Relaxed structures from a DFT study of interstitial F in a stack of amorphous HfO2 between Ti3AlC(001) electrodes

They can include metastable forms and reference structures, such as a clean host or a free molecule. Learned potentials proposed many of the starting structures, and made any amorphous part.

A periodic cell (Al24C16FHf63O126Ti56, net moment 2.7 μB), relaxed in r2SCAN:
286
Lattice="11.7866 0 0 0 11.7866 0 0.6227 -0.4848 26.7096" pbc="T T T"
Al 10.184 2.452 0.025
Al 7.425 11.073 0.011
Al 4.386 2.12 0.061
Al 1.628 10.854 0.053
Al 7.4 5.133 0.222
Al 4.54 7.982 0.164
Ti 2.975 3.664 1.849
Ti 0.051 6.658 1.79
Ti 8.939 9.585 1.759
Ti 5.934 0.707 1.946
Ti 8.922 0.8 1.925
Ti 0.049 3.697 1.921
C 10.362 5.181 1.943
Ti 8.966 6.698 1.922
Ti 2.977 0.667 2.031
C 1.529 2.185 1.977
C 4.476 5.12 2.024
Ti 2.967 6.542 2.016
C 1.542 8.081 2.034
C 7.456 8.102 1.956
Ti 0.09 9.593 1.96
Ti 5.987 9.567 1.998
C 4.471 11.003 1.973
C 10.376 11.059 1.98
C 7.402 2.21 2.053
Ti 5.909 3.627 2.131
Ti 8.871 3.715 2.114
Ti 0.064 0.724 2.202
Ti 5.982 6.6 2.189
Ti 3.061 9.494 2.181
Ti 10.503 5.233 4.046
Al 10.381 8.112 4.023
Ti 7.538 8.242 4.039
Ti 7.391 2.07 4.123
Al 4.464 2.16 4.099
Al 10.347 2.235 4.085
Ti 1.591 2.318 4.057
Ti 4.344 5.022 4.105
Al 1.51 5.114 4.067
Al 7.459 5.127 4.09
Ti 1.424 7.938 4.062
Al 4.501 8.065 4.082
Al 1.534 11.024 4.095
Ti 10.229 10.997 4.065
Ti 4.602 11.084 4.087
Al 7.428 11.053 4.076
Ti 11.777 0.785 6.037
Ti 5.959 6.598 5.968
Ti 3.044 9.513 6.041
C 1.525 2.19 6.091
Ti 8.941 3.637 6.135
C 10.375 5.154 6.116
Ti 2.991 6.549 6.119
Ti 8.925 6.648 6.051
C 1.527 8.071 6.087
C 7.416 8.085 6.107
Ti 11.805 9.553 6.09
C 10.348 11.067 6.137
Ti 3.007 0.708 6.153
C 7.409 2.199 6.196
Ti 5.948 3.648 6.159
C 4.483 5.111 6.2
Ti 5.986 9.587 6.213
C 4.469 11.013 6.18
Ti 5.928 0.725 6.312
Ti 8.857 0.725 6.338
Ti 3.058 3.59 6.335
Ti 11.88 3.705 6.284
Ti 11.864 6.599 6.313
Ti 8.848 9.61 6.272
Al 1.466 11.062 7.848
Al 7.454 5.203 7.956
Al 4.532 7.93 7.989
Al 10.318 8.093 8.039
Al 1.674 5.153 8.097
Ti 1.731 8.352 8.079
Al 4.418 2.033 8.208
Ti 1.496 2.077 8.152
Al 10.376 2.248 8.205
Ti 10.207 5.215 8.188
Ti 7.403 7.918 8.19
Ti 10.359 10.945 8.25
Al 7.322 11.088 8.208
Ti 7.397 2.415 8.28
Ti 4.828 5.093 8.305
Ti 4.387 10.923 8.29
F 1.455 9.833 9.469
O 4.084 1.17 9.921
O 1.642 5.296 9.947
O 6.561 11.181 9.885
Hf 11.972 6.941 10.018
O 1.307 2.3 10.081
O 10.561 2.646 10.057
O 10.712 5.342 10.093
O 4.059 10.025 10.142
O 7.371 8.107 10.232
O 10.245 10.769 10.237
O 7.292 2.393 10.277
Hf 3.37 6.552 10.352
O 4.741 4.984 10.61
Hf 6.56 6.164 10.793
Hf 9.309 8.972 10.752
Hf 11.247 0.702 10.858
Hf 0.281 3.956 10.898
O 1.369 -0.12 11.015
Hf 5.913 1.038 11.028
Hf 5.871 9.531 11.037
O 1.878 7.924 11.055
O 4.987 7.54 11.223
O 8.291 5.24 11.389
O 10.893 7.935 11.431
Hf 2.454 9.973 11.363
Hf 2.674 1.606 11.458
Hf 8.707 3.166 11.623
O 9.478 1.311 11.761
O 8.078 10.12 11.979
O 4.552 2.399 12.117
O 0.383 5.855 12.065
O 2.195 3.601 12.164
O 5.339 11.168 12.155
O 10.542 3.965 12.384
Hf 10.043 6.071 12.451
O 8.682 7.638 12.49
O 0.753 1.697 12.572
O 7.101 1.035 12.684
O 3.166 6.232 12.688
O 10.975 11.464 12.713
O 2.952 -0.067 12.791
Hf 4.167 4.282 12.776
O 6.165 8.749 12.924
O 3.661 9.182 12.86
Hf 8.939 -0.134 13.017
O 5.808 5.648 12.975
Hf 1.118 7.529 13.043
O 1.074 9.588 12.975
O 7.591 3.469 13.25
Hf 4.668 7.5 13.511
Hf 0.985 -0.22 13.601
Hf 7.869 8.741 13.917
O 11.128 7.098 14.016
Hf 4.596 10.811 14.018
Hf 1.042 3.122 14.068
O 9.529 9.962 14.232
O 9.126 5.548 14.343
Hf 6.77 1.886 14.491
O 2.962 3.979 14.54
O 8.705 1.058 14.611
Hf 7.071 5.021 14.579
O 6.811 10.622 14.575
O 5.413 3.538 14.65
O 4.836 0.979 14.779
O 11.259 2.286 14.806
O 2.058 7.585 14.823
O 6.864 7.216 14.903
O 2.035 1.547 14.995
O 4.678 8.939 15.204
O 0.71 4.961 15.268
O 2.769 10.74 15.273
O 4.348 6.469 15.352
O 12.003 11.112 15.407
Hf 10.664 5.922 15.663
Hf 3.797 2.511 15.797
O 7.938 3.244 15.752
Hf 2.569 5.685 15.906
Hf 10.573 9.796 15.923
Hf 9.81 1.988 16.029
Hf 2.843 8.896 16.152
O 8.59 8.972 16.328
Hf 7.554 10.835 16.435
O 9.557 -0.276 16.535
O 6.804 0.927 16.471
O 10.236 4.014 16.582
O 6.639 5.285 16.623
O 11.133 7.848 16.639
Hf 5.8 7.498 16.692
Hf 1.675 0.059 16.853
O 3.475 4.314 17.018
O 9.191 6.288 17.042
O 6.176 9.656 17.265
O 1.401 9.814 17.337
O 11.519 1.058 17.376
O 2.264 2.051 17.424
Hf 8.403 4.448 17.401
O 2.021 7.086 17.378
O 4.933 2.377 17.597
O 3.673 -0.185 17.707
O 3.977 8.689 17.875
O 8.967 1.936 18.003
O 4.747 6.372 17.983
Hf 9.111 8.011 18.132
O 10.443 9.771 18.126
O 7.136 7.397 18.293
Hf 6.905 1.507 18.369
Hf 5.019 4.406 18.421
Hf 0.476 8.346 18.41
O 7.874 11.433 18.5
Hf 9.914 0.03 18.587
Hf 0.566 2.436 18.715
O 6.994 3.545 18.694
Hf 4.952 10.332 18.739
O 1.643 0.305 19.139
Hf 3.532 1.464 19.063
O 11.808 4.302 19.079
O 8.949 4.969 19.303
Hf 3.331 7.121 19.292
O 10.716 7.251 19.384
O 5.452 0.508 19.507
O 10.875 1.569 19.824
O 3.528 5.188 19.803
O 1.473 7.435 19.909
O 2.05 2.746 20.001
O 8.508 8.573 19.999
O 4.8 2.988 20.101
O 6.087 5.354 20.131
O 12.253 9.696 20.064
Hf 10.674 5.333 20.235
O 6.213 9.588 20.205
Hf 6.745 7.389 20.308
O 3.582 9.979 20.288
O 9.381 -0.363 20.644
O 7.66 1.931 20.73
Hf 7.656 4.096 20.672
O 4.699 7.625 20.704
Hf 1.856 10.978 20.941
O 3.456 0.881 21.122
Hf 9.628 1.54 21.333
O 9.675 3.689 21.428
O 8.08 6.126 21.426
Hf 8.038 10.021 21.364
Hf 11.622 8.345 21.495
Hf 5.373 1.525 21.584
Hf 4.531 4.791 21.557
O 0.84 0.745 21.809
O 11.308 6.228 21.909
Hf 4.835 9.467 21.949
Hf 1.917 2.448 21.98
O 6.192 11.33 22.07
O 6.276 3.493 22.211
O 6.878 8.404 22.275
O 9.822 8.885 22.265
O 3.733 3.142 22.501
O 0.58 3.84 22.59
O 3.056 5.65 22.622
O 1.367 7.711 22.559
O 0.649 10.106 22.6
O 5.673 6.044 22.835
O 3.197 10.562 22.761
O 10.517 1.665 23.088
Hf 7.524 6.61 23.303
O 8.362 10.702 23.285
Hf 1.121 5.822 23.398
O 4.022 8.261 23.359
Hf 10.413 3.814 23.554
O 5.125 1.343 23.654
O 8.417 4.633 23.652
Hf 12.084 0.217 23.768
O 2.166 1.529 23.896
Hf 2.072 9.017 23.917
Hf 6.88 -0.086 24.18
Hf 6.848 3.518 24.281
Hf 4.159 6.438 24.29
Hf 9.677 9.269 24.285
O 5.298 10.516 24.548
Hf 3.657 -0.026 24.593
O 7.716 1.755 24.587
O 4.989 4.439 24.638
O 11.294 5.31 24.576
Hf 3.556 2.986 24.712
O 8.445 7.684 24.684
O 11.38 8.257 24.73
O 10.692 10.931 24.672
O 2.232 4.524 24.845
O 2.195 7.081 24.793
O 1.733 10.891 24.903
O 10.333 3.086 25.357
O 11.947 1.028 25.672
Ti 10.922 4.685 26.53
Al 11.22 7.774 26.504
Ti 1.821 1.521 26.647
Ti 7.889 7.479 26.582
Ti 5.151 10.268 26.587
Ti 11.115 10.995 26.643
Ti 7.947 1.802 26.682
Al 2.094 4.605 26.688
Ti 5.385 4.711 26.665
Ti 2.434 7.636 26.691

A periodic cell (Al24C16FHf63O126Ti56, net moment 1.7 μB), relaxed in r2SCAN:
286
Lattice="11.7866 0 0 0 11.7866 0 0.6227 -0.4848 26.7096" pbc="T T T"
Al 10.183 2.472 0.025
Al 7.42 11.095 0.007
Al 4.378 2.141 0.068
Al 1.627 10.871 0.058
Al 7.396 5.161 0.224
Al 4.536 8.006 0.166
Ti 2.97 3.696 1.848
Ti 0.049 6.683 1.79
Ti 8.932 9.614 1.756
Ti 5.935 0.729 1.941
Ti 8.918 0.83 1.918
Ti 0.043 3.725 1.916
C 10.358 5.209 1.945
Ti 8.963 6.728 1.927
C 1.525 2.214 1.975
C 7.397 2.238 2.048
C 4.473 5.15 2.024
Ti 2.962 6.572 2.014
C 1.537 8.109 2.04
C 7.453 8.13 1.956
Ti 0.08 9.616 1.967
Ti 5.98 9.592 1.996
C 4.466 11.031 1.983
C 10.371 11.089 1.981
Ti 2.978 0.701 2.054
Ti 5.906 3.656 2.133
Ti 8.866 3.745 2.115
Ti 0.063 0.75 2.205
Ti 5.98 6.627 2.192
Ti 3.052 9.525 2.192
Al 10.373 8.145 4.021
Ti 7.527 8.277 4.039
Ti 7.396 2.09 4.119
Al 4.469 2.201 4.086
Al 10.34 2.272 4.074
Ti 1.579 2.376 4.05
Ti 4.332 5.063 4.104
Al 1.506 5.154 4.071
Al 7.46 5.157 4.092
Ti 10.504 5.266 4.05
Ti 1.414 7.959 4.07
Al 4.497 8.095 4.083
Ti 10.211 11.029 4.065
Al 1.52 11.054 4.098
Ti 4.614 11.111 4.096
Al 7.421 11.081 4.08
Ti 11.759 0.846 6.006
Ti 5.959 6.628 5.964
Ti 8.925 6.688 6.049
Ti 3.028 9.562 6.016
Ti 3.026 0.792 6.081
C 1.519 2.243 6.084
Ti 5.941 3.668 6.145
Ti 8.947 3.664 6.136
C 10.373 5.194 6.124
Ti 2.989 6.592 6.143
C 1.531 8.114 6.098
C 7.406 8.124 6.107
Ti 11.784 9.579 6.083
C 10.346 11.105 6.138
C 7.409 2.228 6.194
C 4.486 5.149 6.198
Ti 5.95 9.607 6.232
C 4.449 11.055 6.201
Ti 5.938 0.738 6.309
Ti 8.853 0.755 6.348
Ti 3.052 3.643 6.334
Ti 11.878 3.754 6.296
Ti 11.863 6.645 6.338
Ti 8.828 9.655 6.281
Al 1.465 11.17 7.749
Al 7.466 5.226 7.941
Al 4.521 7.943 8.002
Al 10.282 8.114 8.033
Ti 1.505 2.107 8.143
Al 1.679 5.195 8.112
Ti 1.698 8.482 8.088
Al 4.423 2.056 8.191
Al 10.376 2.279 8.207
Ti 10.222 5.26 8.207
Ti 7.384 7.935 8.189
Ti 10.386 10.969 8.25
Al 7.298 11.103 8.219
Ti 7.389 2.438 8.278
Ti 4.848 5.084 8.296
Ti 4.243 10.991 8.317
O 4.08 1.083 9.867
F 0.946 9.299 9.85
O 6.57 11.152 9.901
O 10.548 2.674 10.05
O 1.654 5.313 9.956
O 1.284 2.289 10.078
O 10.753 5.429 10.099
Hf 0.265 7.043 10.052
O 7.36 8.12 10.226
O 3.986 9.991 10.15
O 10.219 10.785 10.223
O 7.309 2.378 10.27
Hf 3.396 6.526 10.34
O 4.79 4.975 10.557
Hf 11.285 0.691 10.848
Hf 6.582 6.152 10.798
Hf 9.294 8.973 10.751
O 1.398 -0.182 10.854
Hf 0.284 3.987 10.874
Hf 5.92 1.022 11.014
Hf 5.818 9.516 11.02
O 4.996 7.508 11.239
O 1.977 7.781 11.238
Hf 2.671 1.544 11.422
O 8.315 5.21 11.365
Hf 2.386 9.894 11.365
O 10.865 7.937 11.454
Hf 8.728 3.144 11.61
O 9.53 1.312 11.779
O 8.096 10.104 12.006
O 4.543 2.354 12.059
O 0.386 5.85 12.094
O 5.316 11.16 12.137
O 2.186 3.552 12.165
O 10.565 3.958 12.367
Hf 10.045 6.064 12.426
O 8.641 7.599 12.47
O 0.784 1.605 12.556
O 7.118 1.001 12.663
O 11.005 11.414 12.693
O 2.907 -0.125 12.762
Hf 4.184 4.239 12.802
O 3.239 6.122 12.752
O 6.147 8.766 12.915
O 3.658 9.152 12.87
Hf 8.973 -0.147 13.006
O 5.848 5.606 12.951
O 1.058 9.55 13.014
Hf 1.099 7.5 13.115
O 7.605 3.43 13.24
Hf 4.687 7.46 13.515
Hf 0.988 11.531 13.643
Hf 7.86 8.735 13.89
Hf 1.044 3.083 14.037
O 11.083 7.101 14.034
Hf 4.591 10.761 13.999
O 9.516 9.951 14.244
O 9.129 5.511 14.334
Hf 6.77 1.849 14.473
O 2.958 3.916 14.548
O 8.698 1.016 14.614
O 5.41 3.507 14.62
Hf 7.093 4.99 14.56
O 6.779 10.601 14.584
O 4.823 0.955 14.755
O 11.247 2.246 14.762
O 6.851 7.202 14.87
O 2.072 7.548 14.857
O 2.017 1.5 14.997
O 0.715 4.939 15.239
O 4.677 8.898 15.214
O 2.763 10.709 15.275
O 4.366 6.423 15.357
O 11.996 11.077 15.441
O 7.934 3.212 15.743
Hf 10.662 5.891 15.658
Hf 3.79 2.46 15.798
Hf 2.58 5.649 15.9
Hf 10.559 9.76 15.933
Hf 9.818 1.958 16.016
Hf 2.853 8.873 16.173
O 8.585 8.945 16.34
Hf 7.548 10.813 16.427
O 9.553 -0.299 16.54
O 6.789 0.903 16.464
O 10.243 3.978 16.57
O 6.663 5.275 16.603
Hf 5.815 7.463 16.683
O 11.139 7.823 16.651
Hf 1.67 0.033 16.868
O 3.477 4.285 17.022
O 9.205 6.257 17.048
O 6.176 9.634 17.267
O 11.512 1.052 17.37
O 2.263 2.029 17.421
Hf 8.406 4.415 17.395
O 2.033 7.053 17.386
O 1.416 9.79 17.361
O 4.931 2.353 17.6
O 3.673 -0.201 17.706
O 3.98 8.671 17.892
O 8.957 1.923 17.992
O 4.758 6.348 17.984
Hf 9.113 7.986 18.138
O 10.443 9.752 18.131
O 7.142 7.371 18.296
Hf 6.899 1.49 18.358
Hf 5.01 4.383 18.429
Hf 0.479 8.324 18.418
O 7.867 11.42 18.499
Hf 9.905 0.016 18.585
Hf 0.559 2.429 18.708
O 6.988 3.532 18.69
Hf 4.956 10.317 18.738
O 1.637 0.289 19.139
Hf 3.529 1.447 19.065
O 11.806 4.295 19.077
O 8.953 4.943 19.299
Hf 3.331 7.098 19.289
O 10.714 7.238 19.399
O 5.45 0.496 19.51
O 10.867 1.566 19.817
O 3.528 5.169 19.809
O 1.478 7.417 19.915
O 2.046 2.735 19.991
O 8.505 8.566 19.998
O 4.798 2.974 20.104
O 6.086 5.342 20.136
O 12.251 9.679 20.073
Hf 10.672 5.32 20.241
O 6.211 9.578 20.205
Hf 6.742 7.381 20.306
O 3.581 9.981 20.293
O 9.38 -0.37 20.643
O 7.661 1.925 20.736
Hf 7.655 4.087 20.668
O 4.696 7.615 20.705
Hf 1.848 10.968 20.946
O 3.451 0.878 21.126
Hf 9.628 1.532 21.335
O 9.674 3.683 21.433
O 8.083 6.122 21.419
Hf 8.035 10.015 21.363
Hf 11.608 8.336 21.503
Hf 5.373 1.517 21.584
Hf 4.535 4.791 21.565
O 0.835 0.744 21.804
O 11.303 6.222 21.915
Hf 4.828 9.463 21.944
Hf 1.916 2.446 21.972
O 6.183 11.321 22.073
O 6.274 3.488 22.214
O 6.877 8.402 22.275
O 9.81 8.882 22.271
O 3.727 3.147 22.502
O 0.582 3.841 22.587
O 3.061 5.657 22.627
O 1.361 7.714 22.564
O 0.637 10.11 22.606
O 5.681 6.044 22.842
O 3.188 10.56 22.767
O 10.517 1.67 23.09
Hf 7.533 6.617 23.298
O 8.362 10.714 23.281
Hf 1.123 5.823 23.398
O 4.018 8.267 23.362
Hf 10.413 3.817 23.554
O 5.116 1.34 23.653
O 8.421 4.644 23.651
Hf 12.08 0.227 23.767
O 2.163 1.534 23.889
Hf 2.056 9.023 23.927
Hf 6.879 -0.078 24.18
Hf 6.848 3.538 24.279
Hf 4.159 6.451 24.293
Hf 9.671 9.287 24.291
Hf 3.651 -0.022 24.584
O 7.707 1.769 24.581
O 4.984 4.447 24.641
O 11.297 5.312 24.578
O 5.295 10.531 24.563
Hf 3.55 2.994 24.71
O 8.444 7.695 24.685
O 11.383 8.278 24.729
O 10.687 10.948 24.678
O 2.227 4.53 24.846
O 2.193 7.087 24.799
O 1.725 10.903 24.908
O 10.31 3.098 25.36
O 11.946 1.05 25.668
Ti 10.913 4.704 26.53
Al 11.222 7.8 26.505
Ti 1.818 1.537 26.648
Ti 7.884 7.503 26.581
Ti 5.135 10.288 26.598
Ti 11.117 11.019 26.644
Ti 7.948 1.835 26.675
Al 2.089 4.626 26.686
Ti 5.381 4.731 26.666
Ti 2.434 7.657 26.695

A periodic cell (Al24C16FHf63O126Ti56, net moment 0.6 μB), relaxed in r2SCAN:
286
Lattice="11.7866 0 0 0 11.7866 0 0.6227 -0.4848 26.7096" pbc="T T T"
Al 10.182 2.457 0.026
Ti 1.802 8.127 0.006
Al 7.42 11.087 0.016
Al 4.376 2.134 0.082
Al 1.625 10.863 0.075
Al 7.395 5.143 0.241
Al 4.536 7.991 0.17
Ti 0.053 6.668 1.815
Ti 8.937 9.598 1.77
Ti 8.919 0.809 1.923
Ti 0.052 3.71 1.92
Ti 2.975 3.675 1.878
Ti 8.966 6.709 1.948
Ti 5.928 0.718 1.963
C 1.527 2.196 1.99
C 10.365 5.192 1.957
Ti 2.963 6.551 2.023
C 7.458 8.116 1.966
Ti 0.087 9.597 1.992
Ti 5.984 9.579 1.997
C 4.467 11.012 1.998
C 10.374 11.069 1.995
Ti 2.976 0.68 2.076
C 7.398 2.222 2.055
Ti 8.879 3.721 2.122
C 4.476 5.131 2.05
C 1.539 8.088 2.081
Ti 0.063 0.732 2.205
Ti 5.915 3.647 2.179
Ti 5.975 6.623 2.203
Ti 3.06 9.496 2.203
Ti 7.524 8.275 4.05
Ti 7.421 2.062 4.123
Al 4.455 2.168 4.108
Al 10.356 2.245 4.09
Ti 1.563 2.343 4.069
Al 1.515 5.129 4.104
Ti 4.323 5.066 4.136
Al 7.484 5.162 4.082
Ti 10.525 5.238 4.062
Ti 1.444 7.93 4.128
Al 4.496 8.074 4.106
Al 10.39 8.129 4.051
Al 1.517 11.022 4.106
Ti 10.219 11.018 4.085
Ti 4.61 11.069 4.109
Al 7.426 11.065 4.093
Ti 5.983 3.679 6.025
Ti 5.965 6.615 5.968
Ti 8.925 6.669 6.045
Ti 3.044 9.527 6.041
Ti 2.964 0.697 6.109
Ti 11.765 0.81 6.065
C 1.524 2.21 6.106
Ti 8.959 3.648 6.123
C 10.384 5.186 6.133
C 7.414 8.113 6.114
Ti 11.821 9.574 6.108
C 7.427 2.216 6.202
Ti 2.981 6.54 6.231
C 1.547 8.099 6.2
C 4.46 11.03 6.216
C 10.355 11.08 6.164
Ti 8.847 0.727 6.349
Ti 5.899 0.771 6.316
Ti 3.101 3.577 6.349
Ti 11.875 3.722 6.313
C 4.508 5.132 6.257
Ti 5.974 9.608 6.261
Ti 8.847 9.632 6.297
Ti 11.873 6.629 6.388
Al 7.451 5.232 7.917
Al 1.47 11.083 7.948
Al 4.568 7.923 7.98
Al 10.31 8.119 8.046
Al 1.687 5.097 8.101
Al 4.321 1.921 8.234
Ti 1.484 2.082 8.159
Al 10.343 2.256 8.229
Ti 10.168 5.236 8.201
Ti 7.441 7.943 8.196
Ti 1.775 8.475 8.212
Al 7.302 11.137 8.23
Ti 7.304 2.495 8.273
Ti 4.205 10.935 8.349
Ti 10.391 10.951 8.272
Ti 4.872 4.905 8.376
F 5.33 2.931 9.377
O 3.997 0.916 9.934
O 1.649 5.307 9.917
Hf 11.933 6.922 9.941
O 6.678 11.213 9.94
O 1.256 2.244 10.092
O 10.521 2.639 10.083
O 10.663 5.321 10.105
O 4.176 9.982 10.136
Hf 3.392 6.586 10.215
O 7.419 8.094 10.237
O 10.174 10.825 10.239
O 7.494 2.29 10.29
O 4.716 5.015 10.637
O 1.873 8.065 10.602
Hf 6.564 6.158 10.799
Hf 9.331 8.983 10.769
Hf 11.248 0.703 10.884
Hf 0.288 3.967 10.864
O 1.327 11.573 10.928
Hf 5.942 1.065 10.993
Hf 5.949 9.544 11.044
O 5.008 7.548 11.159
Hf 2.489 9.968 11.206
Hf 2.669 1.549 11.436
O 8.301 5.257 11.434
O 10.914 7.928 11.402
Hf 8.763 3.168 11.613
O 9.604 1.382 11.949
O 4.517 2.414 12.047
O 0.415 5.894 11.973
O 8.082 10.104 12.007
O 2.142 3.588 12.13
O 5.36 11.183 12.141
O 10.643 3.98 12.412
Hf 10.073 6.079 12.433
O 8.732 7.66 12.513
O 0.785 1.588 12.581
O 3.089 6.319 12.594
O 2.947 -0.081 12.738
O 7.115 1.026 12.657
Hf 4.114 4.297 12.689
O 10.98 11.353 12.68
O 3.649 9.178 12.777
O 1.112 9.527 12.841
O 6.169 8.719 12.914
Hf 8.955 -0.146 13.031
O 5.764 5.651 12.963
Hf 1.142 7.508 12.983
O 7.593 3.458 13.238
Hf 4.632 7.513 13.463
Hf 0.998 11.46 13.552
Hf 7.867 8.735 13.929
Hf 1.017 3.09 14.039
O 11.193 7.056 13.992
Hf 4.581 10.812 13.97
O 9.135 5.549 14.333
O 9.518 9.966 14.261
Hf 6.764 1.877 14.466
O 2.95 3.994 14.486
O 8.669 1.008 14.643
O 5.409 3.525 14.636
Hf 7.059 5.008 14.553
O 6.792 10.6 14.566
O 4.825 0.973 14.738
O 11.228 2.274 14.781
O 2.031 7.583 14.791
O 6.873 7.202 14.905
O 2.041 1.562 15.007
O 4.647 8.944 15.158
O 2.724 10.726 15.212
O 0.7 4.926 15.265
O 4.32 6.483 15.317
O 11.985 11.11 15.369
O 7.935 3.231 15.738
Hf 10.66 5.9 15.651
Hf 3.799 2.526 15.76
Hf 2.55 5.678 15.879
Hf 10.571 9.8 15.946
Hf 9.799 1.976 16.025
Hf 2.82 8.89 16.122
O 8.579 8.971 16.336
Hf 7.543 10.84 16.415
O 9.552 -0.28 16.549
O 6.766 0.92 16.466
O 10.228 4.002 16.582
O 6.623 5.269 16.604
O 11.115 7.84 16.631
Hf 5.786 7.492 16.664
Hf 1.661 0.075 16.816
O 3.468 4.315 16.984
O 9.183 6.275 17.034
O 6.157 9.654 17.238
O 1.368 9.816 17.3
O 11.509 1.053 17.368
O 2.243 2.056 17.427
Hf 8.388 4.439 17.388
O 2.004 7.084 17.354
O 4.908 2.377 17.587
O 3.648 -0.191 17.677
O 3.954 8.689 17.851
O 8.948 1.93 17.999
O 4.733 6.366 17.959
Hf 9.096 7.998 18.122
O 10.431 9.763 18.135
O 7.119 7.391 18.277
Hf 6.885 1.5 18.358
Hf 5.004 4.401 18.406
Hf 0.464 8.346 18.399
O 7.855 11.428 18.495
Hf 9.894 0.027 18.592
Hf 0.553 2.433 18.71
O 6.977 3.541 18.683
Hf 4.934 10.329 18.713
Hf 3.512 1.46 19.05
O 1.633 0.302 19.139
O 11.793 4.298 19.083
O 8.934 4.962 19.295
Hf 3.318 7.115 19.268
O 10.707 7.249 19.383
O 5.429 0.501 19.492
O 10.857 1.565 19.821
O 3.517 5.184 19.789
O 1.466 7.434 19.895
O 2.036 2.744 19.999
O 8.491 8.567 19.993
O 4.789 2.984 20.096
O 6.072 5.352 20.122
O 12.246 9.692 20.061
Hf 10.657 5.333 20.231
O 6.193 9.583 20.187
Hf 6.73 7.387 20.291
O 3.566 9.98 20.274
O 9.36 -0.364 20.648
O 7.643 1.929 20.732
Hf 7.64 4.091 20.662
O 4.681 7.618 20.69
Hf 1.842 10.98 20.933
O 3.442 0.882 21.12
Hf 9.614 1.541 21.335
O 9.658 3.689 21.431
O 8.064 6.125 21.419
Hf 8.017 10.018 21.357
Hf 4.519 4.795 21.549
Hf 11.611 8.34 21.488
Hf 5.357 1.524 21.579
O 0.827 0.745 21.81
O 11.3 6.222 21.907
Hf 4.814 9.46 21.927
Hf 1.908 2.447 21.977
O 6.17 11.319 22.068
O 6.264 3.497 22.211
O 6.859 8.403 22.263
O 9.813 8.877 22.264
O 3.724 3.147 22.5
O 0.573 3.84 22.601
O 3.047 5.652 22.624
O 1.355 7.709 22.561
O 0.636 10.105 22.601
O 5.662 6.04 22.841
O 3.187 10.559 22.759
O 10.506 1.669 23.09
Hf 7.513 6.62 23.292
O 8.347 10.697 23.282
Hf 1.113 5.822 23.402
O 4.012 8.262 23.359
Hf 10.405 3.819 23.557
O 5.113 1.343 23.654
O 8.409 4.646 23.661
Hf 12.075 0.22 23.77
O 2.162 1.528 23.89
Hf 2.057 9.016 23.92
Hf 6.873 -0.081 24.179
Hf 6.841 3.528 24.28
Hf 4.147 6.439 24.295
Hf 9.675 9.272 24.283
Hf 3.644 -0.027 24.587
O 7.706 1.763 24.587
O 11.289 5.314 24.584
O 5.29 10.534 24.578
Hf 3.552 2.986 24.712
O 4.984 4.445 24.654
O 8.434 7.691 24.683
O 11.38 8.27 24.745
O 10.679 10.94 24.68
O 2.186 7.088 24.805
O 2.236 4.532 24.854
O 1.724 10.889 24.906
O 10.326 3.092 25.361
O 11.95 1.035 25.674
Ti 10.914 4.694 26.541
Al 11.22 7.786 26.521
Ti 7.893 7.49 26.589
Ti 5.137 10.289 26.611
Ti 1.823 1.525 26.658
Ti 7.933 1.822 26.687
Al 2.096 4.615 26.698
Ti 5.381 4.705 26.685
Ti 11.12 10.998 26.65
